Relaxed structures from a DFT study of these cases:
- Lu on Al's site paired with interstitial Al in Al2Lu (Fd-3m)
- interstitial Lu in Al2Lu (Fd-3m)
- Lu on Al's site in Al2Lu (Fd-3m)
- Al on Lu's site in Al2Lu (Fd-3m)
- Al vacancy in Al2Lu (Fd-3m)
- Lu vacancy in Al2Lu (Fd-3m)

They can include metastable forms and reference structures, such as a clean host or a free molecule. Learned potentials proposed many of the starting structures, and made any amorphous part.

A periodic cell (Al65Lu31), relaxed in r2SCAN:
96
Lattice="7.7037 7.7037 7.7037 -7.7037 7.7037 7.7037 7.7037 -7.7037 7.7037" pbc="T T T"
Al 0.001 -0.002 -0.001
Lu 1.85 1.849 1.849
Al 2.907 -2.907 2.905
Al 0.982 -0.982 2.906
Al -0.982 0.981 2.906
Al -2.906 2.906 2.905
Lu 3.833 -0.01 3.832
Lu -0.01 3.833 3.832
Al 4.829 -2.91 4.827
Al 0.959 0.959 4.806
Al 2.876 2.875 4.793
Al -2.909 4.828 4.827
Al 4.797 4.797 4.796
Lu 1.938 -1.938 5.793
Lu -1.937 1.937 5.793
Lu 5.767 1.909 5.765
Lu 1.91 5.766 5.765
Lu 5.854 -5.854 5.853
Lu -5.853 5.853 5.852
Al 6.745 -2.897 6.743
Al 4.814 -0.97 6.741
Al 2.89 0.961 6.732
Al 0.962 2.889 6.732
Al -0.97 4.814 6.741
Al 6.722 4.796 6.721
Al -2.896 6.744 6.744
Al 4.797 6.721 6.721
Lu 3.871 -3.871 7.712
Lu 0 0 7.703
Lu 7.704 0 7.702
Lu -3.87 3.87 7.712
Lu 3.871 3.87 7.693
Lu 0 7.703 7.703
Al 6.722 -4.797 8.684
Al 8.663 -2.897 8.661
Al 2.89 -0.962 8.673
Al 4.814 0.97 8.664
Al -0.961 2.889 8.673
Al 6.745 2.896 8.661
Al 0.97 4.814 8.664
Al 8.685 4.796 8.684
Al -4.796 6.722 8.684
Al 2.896 6.744 8.662
Al -2.896 8.662 8.662
Al 4.797 8.685 8.684
Lu 5.767 -1.91 9.64
Lu 1.938 1.937 9.612
Lu 9.641 1.909 9.64
Lu -1.909 5.766 9.64
Lu 5.854 5.853 9.553
Lu 1.91 9.641 9.64
Al 2.876 -2.876 10.612
Al 10.579 -2.91 10.578
Al 0.959 -0.959 10.599
Al 8.665 -0.971 10.592
Al -0.959 0.959 10.599
Al 6.743 0.97 10.592
Al -2.875 2.875 10.612
Al 4.829 2.909 10.578
Al 2.909 4.828 10.578
Al 0.97 6.742 10.592
Al -0.97 8.665 10.592
Al -2.909 10.579 10.578
Lu 7.714 3.87 11.536
Lu 3.871 7.713 11.536
Lu 3.833 0.01 11.573
Lu 11.575 -0.01 11.573
Lu 0.01 3.833 11.573
Lu -0.01 11.574 11.573
Al 6.734 -0.962 12.517
Al 0.982 0.981 12.499
Al 8.674 0.961 12.517
Al 2.907 2.906 12.5
Al 10.613 2.875 12.531
Al 4.829 4.828 12.497
Al -0.961 6.733 12.517
Al 6.745 6.744 12.51
Al 0.962 8.673 12.517
Al 2.876 10.612 12.531
Lu 5.795 1.937 13.469
Lu 1.937 5.794 13.469
Al 2.908 0.981 14.424
Al 10.6 0.959 14.447
Al 0.982 2.907 14.424
Al 8.674 2.889 14.445
Al 6.743 4.814 14.436
Al 4.814 6.742 14.436
Al 2.89 8.673 14.445
Al 0.959 10.599 14.447
Lu 3.833 3.833 15.396
Al 6.734 2.889 16.368
Al 8.665 4.814 16.376
Al 2.89 6.733 16.368
Al 4.814 8.665 16.376
Lu 5.767 5.766 17.316
Al 6.722 6.722 20.203

A periodic cell (Al63Lu33), relaxed in r2SCAN:
96
Lattice="7.7037 7.7037 7.7037 -7.7037 7.7037 7.7037 7.7037 -7.7037 7.7037" pbc="T T T"
Lu 0.022 0.022 0.021
Lu 1.904 1.905 1.903
Al 2.896 -2.884 2.895
Al -2.885 2.897 2.895
Lu 3.853 -0.007 3.852
Lu -0.007 3.854 3.852
Al 4.815 -2.889 4.814
Al 0.954 0.954 4.819
Al 2.826 2.827 4.8
Al -2.889 4.815 4.814
Lu 5.777 -5.77 5.775
Lu 5.803 1.88 5.802
Lu -5.77 5.777 5.775
Lu 1.88 5.804 5.802
Al 6.733 -2.893 6.732
Al 4.816 -0.966 6.741
Al -0.966 4.817 6.741
Al -2.893 6.734 6.732
Al 2.867 0.94 6.757
Al 0.94 2.868 6.757
Al 6.803 4.83 6.802
Lu 3.853 -3.847 7.703
Lu 7.698 -0.004 7.697
Lu 3.826 3.826 7.748
Lu -3.848 3.854 7.703
Al 6.734 -4.808 8.666
Al 8.657 -2.883 8.656
Al 2.892 -0.966 8.666
Al 4.815 0.958 8.671
Al -0.966 2.892 8.665
Al 6.762 2.872 8.689
Al 0.958 4.815 8.671
Al 8.676 4.81 8.675
Al -4.808 6.735 8.666
Al 2.871 6.763 8.689
Al -2.884 8.658 8.656
Lu 5.774 -1.927 9.628
Lu 1.931 1.932 9.632
Lu 9.635 1.93 9.634
Lu -1.927 5.774 9.628
Lu 5.776 5.777 9.636
Lu 1.93 9.635 9.634
Al 10.53 -2.903 10.529
Al -2.903 10.53 10.529
Al 2.892 -2.89 10.59
Al 0.986 -0.941 10.574
Al 8.643 -0.945 10.57
Al -0.941 0.987 10.574
Al 6.738 0.963 10.594
Al -2.89 2.893 10.59
Al 4.814 2.888 10.595
Al 2.887 4.814 10.595
Al 0.963 6.738 10.594
Al 8.667 6.735 10.598
Al -0.945 8.644 10.57
Al 6.734 8.667 10.598
Lu 11.53 0.047 11.528
Lu 0.046 11.53 11.529
Lu 3.856 0.001 11.556
Lu 0 3.856 11.556
Lu 7.704 3.854 11.558
Lu 3.853 7.704 11.558
Lu 12.518 -2.888 12.517
Al 6.737 -0.961 12.519
Al 0.972 0.973 12.512
Al 8.661 0.969 12.517
Al 2.896 2.897 12.522
Al 10.591 2.893 12.516
Al 4.815 4.815 12.517
Al -0.961 6.738 12.519
Al 6.733 6.734 12.513
Al 0.968 8.662 12.517
Al 2.893 10.591 12.516
Lu 5.776 1.926 13.476
Lu 1.926 5.777 13.476
Lu 9.629 5.774 13.479
Lu 5.774 9.63 13.479
Al 2.895 0.963 14.437
Al 0.963 2.896 14.437
Al 8.667 2.892 14.44
Al 6.742 4.816 14.44
Al 4.816 6.743 14.44
Al 2.892 8.667 14.44
Al 12.533 -0.9 14.505
Al 10.575 0.987 14.464
Al 0.986 10.575 14.465
Lu 7.7 -0.005 15.401
Lu 3.853 3.854 15.399
Lu 7.698 7.699 15.402
Al 6.758 2.868 16.346
Al 2.868 6.759 16.346
Al 12.513 0.973 16.378
Al 8.672 4.815 16.364
Al 4.815 8.672 16.364
Lu 5.804 5.804 17.286
Al 6.803 6.803 20.236

A periodic cell (Al64Lu33), relaxed in r2SCAN:
97
Lattice="7.7037 7.7037 7.7037 -7.7037 7.7037 7.7037 7.7037 -7.7037 7.7037" pbc="T T T"
Al 0.989 -0.976 2.881
Al -0.976 0.987 2.88
Al 2.694 2.695 4.36
Al 0.881 0.88 4.752
Lu 4.713 4.712 4.952
Lu 5.759 1.912 5.852
Lu 1.914 5.757 5.854
Al 2.711 0.61 6.621
Al 0.614 2.712 6.621
Al 4.827 -0.969 6.748
Al 3.037 3.031 6.742
Al -0.968 4.827 6.748
Lu 3.854 -3.83 7.706
Lu 7.682 0.007 7.697
Lu -3.829 3.853 7.706
Lu 0.007 7.682 7.697
Lu 4.392 4.394 8.292
Al 6.726 -4.788 8.648
Al 4.793 1.047 8.644
Al 1.046 4.793 8.646
Al -4.788 6.725 8.648
Al 2.899 -0.969 8.69
Al -0.968 2.898 8.69
Al 6.864 2.852 8.729
Al 2.851 6.865 8.729
Lu 2.003 2.002 9.511
Lu 5.778 -1.919 9.633
Lu -1.919 5.777 9.633
Lu 5.939 5.937 9.813
Al 4.805 -4.79 10.594
Al 8.648 -0.958 10.576
Al 0.978 -0.941 10.571
Al 6.749 0.938 10.603
Al -0.941 0.977 10.571
Al -4.789 4.804 10.594
Al 0.939 6.749 10.603
Al -0.957 8.647 10.576
Al 4.863 2.856 10.709
Al 2.855 4.863 10.71
Lu 7.662 -3.853 11.519
Lu 3.848 0.012 11.533
Lu 11.531 0.022 11.548
Lu 0.013 3.847 11.534
Lu -3.853 7.662 11.519
Lu 0.022 11.531 11.549
Lu 7.716 3.829 11.567
Lu 3.829 7.715 11.566
Al 4.809 -2.882 12.514
Al 6.749 -0.974 12.52
Al 8.672 0.941 12.527
Al 0.973 0.973 12.48
Al 2.889 2.889 12.522
Al 10.601 2.876 12.521
Al -2.882 4.808 12.514
Al -0.974 6.748 12.52
Al 6.724 6.723 12.542
Al 0.941 8.672 12.528
Al 2.877 10.6 12.521
Al 4.816 4.815 12.56
Lu 9.596 5.698 13.446
Lu 5.699 9.595 13.446
Lu 1.95 -1.916 13.473
Lu -1.915 1.95 13.473
Lu 5.79 1.909 13.486
Lu 1.909 5.789 13.486
Al 4.819 -0.966 14.425
Al 2.901 0.961 14.411
Al 0.961 2.9 14.411
Al 8.671 2.876 14.447
Al -0.966 4.819 14.425
Al 2.877 8.67 14.448
Al 12.578 -0.808 14.477
Al 10.583 1.001 14.468
Al 6.735 4.796 14.457
Al 4.797 6.735 14.457
Al 1.001 10.582 14.468
Al -0.808 12.579 14.478
Lu 0.027 0.027 15.398
Lu 3.85 3.85 15.387
Lu 7.651 7.651 15.412
Al 4.826 0.951 16.345
Al 6.76 2.859 16.347
Al 0.951 4.825 16.346
Al 2.86 6.76 16.347
Al 12.517 1.015 16.38
Al 8.664 4.806 16.373
Al 4.807 8.664 16.373
Al 1.016 12.516 16.38
Lu 1.869 1.867 17.203
Lu 9.622 1.949 17.344
Lu 5.784 5.784 17.323
Lu 1.95 9.622 17.344
Al 4.827 2.85 18.209
Al 2.851 4.828 18.21
Al 10.582 4.819 18.302
Al 4.82 10.582 18.303
Al 6.767 6.768 20.211

A periodic cell (Al64Lu33), relaxed in r2SCAN:
97
Lattice="7.7037 7.7037 7.7037 -7.7037 7.7037 7.7037 7.7037 -7.7037 7.7037" pbc="T T T"
Lu 1.894 1.886 1.893
Al -0.953 0.987 2.905
Lu 3.853 0.003 3.852
Al 4.809 -2.879 4.809
Al 0.964 0.955 4.808
Al 2.831 2.832 4.803
Lu 4.879 4.788 4.879
Lu 5.778 -5.753 5.777
Lu 1.93 -1.928 5.767
Lu -1.922 1.925 5.783
Lu 5.839 1.964 5.838
Lu 1.89 5.8 5.804
Al 6.734 -2.894 6.733
Al 4.821 -0.95 6.731
Al 2.859 0.924 6.741
Al 0.894 2.849 6.743
Al -0.96 4.814 6.74
Al 5.951 4.818 7.577
Lu 3.86 -3.846 7.698
Lu 7.698 -0.031 7.698
Lu -3.84 3.853 7.704
Lu 7.665 7.595 7.665
Lu -0.01 7.696 7.697
Lu 3.56 3.724 7.827
Al 2.899 -0.963 8.648
Al 8.597 4.808 8.597
Al 6.741 -4.824 8.66
Al 8.667 -2.901 8.667
Al 4.804 0.953 8.682
Al -0.992 2.9 8.662
Al 0.907 4.827 8.691
Al -4.822 6.733 8.652
Al 2.853 6.759 8.712
Al -2.896 8.658 8.667
Al 4.799 8.677 8.693
Al 6.827 2.745 8.752
Lu 5.781 -1.926 9.622
Lu 1.902 1.911 9.649
Lu 9.646 1.924 9.646
Lu -1.936 5.775 9.633
Lu 5.678 5.904 9.946
Al -0.927 1.012 10.549
Al 4.835 -4.807 10.59
Al 2.933 -2.889 10.552
Al 10.562 -2.895 10.561
Al 8.654 -0.96 10.575
Al 1.009 -0.945 10.555
Al 6.729 0.938 10.626
Al -2.896 2.9 10.591
Al 4.797 2.895 10.615
Al 2.849 4.815 10.635
Al 10.578 4.815 10.577
Al 0.945 6.741 10.602
Al 8.652 6.733 10.585
Al -0.962 8.627 10.562
Lu 3.897 0.033 11.534
Lu 11.525 0.046 11.524
Lu 7.699 -3.854 11.55
Lu -0.005 3.857 11.563
Lu 7.704 3.853 11.567
Lu 3.831 7.737 11.599
Al 4.873 -2.898 12.498
Al 6.771 -0.97 12.523
Al 0.989 0.973 12.502
Al 8.666 0.968 12.518
Al 2.887 2.896 12.538
Al 10.591 2.901 12.511
Al -0.971 6.753 12.524
Al 0.979 8.656 12.507
Al 2.912 10.599 12.5
Al 4.795 4.805 12.576
Al 6.75 6.757 12.576
Lu 2.24 -1.799 13.381
Lu 5.783 1.925 13.485
Lu 1.919 5.778 13.484
Al -0.128 12.513 13.656
Al 12.434 -0.804 14.448
Al 0.958 2.879 14.444
Al 8.662 2.9 14.415
Al 6.741 4.814 14.446
Al 2.924 8.64 14.431
Al 4.873 -0.946 14.452
Al 2.905 0.987 14.454
Al 10.549 1.013 14.48
Al 4.82 6.733 14.474
Al 1.051 10.447 14.532
Lu 3.847 3.849 15.402
Lu 7.697 7.696 15.397
Al 6.743 2.849 16.301
Al 8.692 4.827 16.313
Al 2.872 6.744 16.357
Al 4.815 8.671 16.369
Lu 9.65 1.912 17.308
Lu 5.804 5.8 17.297
Al 4.803 2.833 18.237
Lu 7.827 3.724 18.966
Al 6.747 6.896 20.139

A periodic cell (Al64Lu33), relaxed in r2SCAN:
97
Lattice="7.7037 7.7037 7.7037 -7.7037 7.7037 7.7037 7.7037 -7.7037 7.7037" pbc="T T T"
Lu 0.401 0.4 0.4
Lu 2.018 2.017 2.017
Al 0.991 -0.985 2.957
Al -0.985 0.991 2.957
Lu 3.855 -0.028 3.854
Lu -0.028 3.854 3.854
Al 4.822 -2.926 4.822
Al 0.963 0.963 4.843
Al 2.852 2.852 4.821
Al -2.926 4.822 4.822
Lu 4.868 4.867 4.867
Lu 5.762 1.769 5.761
Lu 1.769 5.761 5.761
Al 6.644 6.644 6.648
Al 6.736 -2.9 6.736
Al 4.823 -0.996 6.738
Al 6.743 4.234 6.742
Al -0.996 4.823 6.738
Al -2.9 6.736 6.736
Al 4.234 6.743 6.742
Al 2.873 0.934 6.758
Al 0.935 2.873 6.758
Lu 3.859 -3.859 7.698
Lu 0.008 0.008 7.681
Lu 7.711 -0.023 7.711
Lu 3.808 3.808 7.736
Lu -3.859 3.859 7.698
Lu -0.023 7.711 7.711
Al 2.921 -0.985 8.636
Al -0.985 2.921 8.636
Al 6.719 -4.746 8.694
Al 8.667 -2.86 8.666
Al 4.818 0.939 8.675
Al 0.939 4.818 8.675
Al 8.663 4.826 8.663
Al -4.746 6.718 8.694
Al -2.86 8.667 8.666
Al 4.827 8.662 8.662
Al 6.819 2.791 8.787
Al 2.791 6.819 8.787
Lu 5.823 5.823 9.528
Lu 5.767 -1.932 9.634
Lu 1.959 1.958 9.614
Lu -1.931 5.767 9.634
Lu 9.662 1.91 9.662
Lu 1.91 9.662 9.662
Al 1.083 -0.885 10.494
Al -0.885 1.083 10.494
Al 10.556 -2.883 10.555
Al 8.638 -0.946 10.576
Al 6.719 0.932 10.625
Al 4.817 2.889 10.585
Al 2.89 4.817 10.585
Al 10.606 4.796 10.606
Al 0.933 6.719 10.625
Al -0.945 8.638 10.576
Al -2.882 10.556 10.555
Al 4.796 10.606 10.606
Lu 11.512 0.032 11.511
Lu 7.699 3.859 11.548
Lu 3.859 7.699 11.548
Lu 0.032 11.512 11.511
Lu 3.845 -0.005 11.563
Lu -0.005 3.845 11.562
Al 6.708 -0.966 12.526
Al 0.96 0.96 12.529
Al 8.643 0.971 12.521
Al 2.903 2.902 12.499
Al 10.593 2.882 12.52
Al 4.822 4.822 12.481
Al -0.965 6.708 12.526
Al 6.736 6.736 12.507
Al 0.972 8.643 12.521
Al 2.882 10.593 12.52
Lu 13.527 1.824 13.526
Lu 5.773 1.931 13.47
Lu 1.931 5.772 13.47
Lu 9.635 5.767 13.476
Lu 5.767 9.634 13.476
Lu 1.824 13.527 13.527
Al 2.958 0.991 14.422
Al 8.636 2.921 14.422
Al 0.991 2.958 14.422
Al 6.738 4.823 14.412
Al 4.823 6.738 14.412
Al 2.922 8.636 14.422
Al 10.495 1.084 14.522
Al 1.084 10.494 14.522
Lu 3.855 3.855 15.379
Al 6.758 2.873 16.342
Al 8.675 4.818 16.346
Al 2.873 6.758 16.341
Al 4.818 8.675 16.346
Lu 5.762 5.762 17.177
Al 10.586 4.817 18.297
Al 4.817 10.585 18.297
Al 6.744 6.743 19.645

A periodic cell (Al64Lu33), relaxed in r2SCAN:
97
Lattice="7.7037 7.7037 7.7037 -7.7037 7.7037 7.7037 7.7037 -7.7037 7.7037" pbc="T T T"
Al -0.974 0.978 2.884
Al 2.998 -2.852 3.01
Lu 3.832 -0.016 3.834
Al 0.959 0.953 4.802
Al 2.872 2.867 4.791
Lu -1.913 1.92 5.77
Lu 1.903 5.77 5.771
Al 6.743 -2.836 6.743
Al 4.799 -0.974 6.746
Al 2.877 0.957 6.737
Al 0.974 2.889 6.734
Al -0.956 4.813 6.729
Al -2.913 6.735 6.74
Al 4.794 6.69 6.738
Lu 3.859 -3.846 7.709
Lu 0.003 -0.004 7.713
Lu 7.702 0.011 7.703
Lu -3.752 3.804 7.666
Lu 3.89 3.877 7.694
Lu -0.012 7.699 7.698
Lu 7.308 5.915 8.095
Al 6.757 2.982 8.648
Al -4.947 6.725 8.618
Al 6.699 -4.673 8.706
Al 8.662 -2.835 8.662
Al 2.886 -0.952 8.675
Al 4.824 0.991 8.653
Al -0.943 2.878 8.669
Al 0.956 4.807 8.654
Al 2.843 6.75 8.661
Al -2.91 8.651 8.653
Lu 5.774 -1.89 9.631
Lu 1.935 1.933 9.618
Lu -1.935 5.774 9.619
Lu 5.451 5.876 9.955
Al 4.802 -4.799 10.603
Al 2.888 -2.875 10.6
Al 8.659 -0.973 10.606
Al 6.752 0.991 10.581
Al -2.855 2.868 10.61
Al 4.808 2.901 10.597
Al 2.82 4.799 10.616
Al 0.94 6.74 10.58
Al 8.666 6.69 10.61
Al -0.972 8.65 10.563
Lu 7.696 -3.845 11.545
Lu 0.003 3.859 11.545
Lu 7.711 3.877 11.515
Lu 3.854 0.008 11.551
Lu 11.57 -0.016 11.573
Lu 3.799 7.749 11.606
Al 12.395 -2.851 12.406
Al 4.805 -2.875 12.517
Al 6.73 -0.952 12.519
Al 1.002 1.011 12.476
Al 8.668 0.957 12.528
Al 2.908 2.9 12.497
Al 10.614 2.867 12.533
Al -2.854 4.793 12.549
Al -0.966 6.726 12.5
Al 0.959 8.651 12.497
Al 2.886 10.596 12.519
Al 4.789 4.799 12.585
Al 6.744 6.751 12.562
Lu -1.992 9.464 13.393
Lu 1.914 -1.914 13.491
Lu 5.787 1.933 13.47
Lu -1.931 1.954 13.46
Lu 1.922 5.802 13.483
Lu 9.633 5.77 13.502
Al -1.154 11.999 13.963
Al 2.929 1.011 14.403
Al 10.603 0.953 14.446
Al 8.671 2.889 14.431
Al 1.026 3.062 14.379
Al 6.751 4.807 14.448
Al 2.907 8.651 14.446
Al 0.978 10.561 14.427
Al 4.825 6.74 14.465
Lu 0.079 0.622 15.327
Lu 3.86 3.859 15.402
Al 6.736 2.878 16.348
Al 12.521 0.978 16.378
Al 8.675 4.813 16.361
Al 2.905 6.726 16.371
Al 4.842 8.65 16.377
Al 1.441 12 16.559
Lu 9.636 1.92 17.318
Lu 1.945 1.955 17.336
Lu 5.786 5.774 17.34
Lu 2.012 9.464 17.396
Al 4.795 2.868 18.26
Al 2.855 4.793 18.259
Al 8.665 6.736 18.318
Al 6.751 8.651 18.315
Lu 7.739 3.804 19.156
Al 6.787 6.725 20.352
